Relaxed structures from a DFT study of a free-standing 1.12 nm thick (10-10) film of Pd2Si (P-62m); 14 atomic layers, both faces Pd-terminated and cut 0.34 Å above the next Si layer

They can include metastable forms, forms that only their symmetry keeps from distorting, and reference structures, such as a clean host or a free molecule. Many lattices were held, and may come from another functional.

A film (12 Pd and 6 Si atoms), relaxed in PBEsol:
18
Lattice="3.5042 0 0 0 6.4791 0 0 0 25" pbc="T T F"
Pd 1.752 4.878 7.749
Si 0 0.012 7.99
Pd 0 2.401 8.197
Si 1.752 3.2 9.631
Pd 1.752 0.664 9.664
Pd 0 4.891 9.862
Pd 0 2.31 11.145
Si 0 6.438 11.626
Pd 1.752 4.363 11.987
Pd 1.752 1.123 13.013
Si 0 3.198 13.374
Pd 0 5.55 13.855
Pd 0 1.651 15.138
Pd 1.752 3.904 15.336
Si 1.752 6.439 15.369
Pd 0 5.64 16.803
Si 0 3.252 17.01
Pd 1.752 1.638 17.251

A film (12 Pd and 6 Si atoms), relaxed in r2SCAN:
18
Lattice="3.5042 0 0 0 6.4791 0 0 0 25" pbc="T T F"
Pd 1.752 4.884 7.679
Si 0 0.017 7.934
Pd 0 2.412 8.131
Pd 1.752 0.672 9.588
Si 1.752 3.2 9.586
Pd 0 4.898 9.829
Pd 0 2.297 11.122
Si 0 6.425 11.627
Pd 1.752 4.35 11.981
Pd 1.752 1.11 13.019
Si 0 3.185 13.373
Pd 0 5.537 13.878
Pd 0 1.659 15.171
Pd 1.752 3.911 15.412
Si 1.752 6.44 15.414
Pd 0 5.652 16.869
Si 0 3.257 17.066
Pd 1.752 1.645 17.321
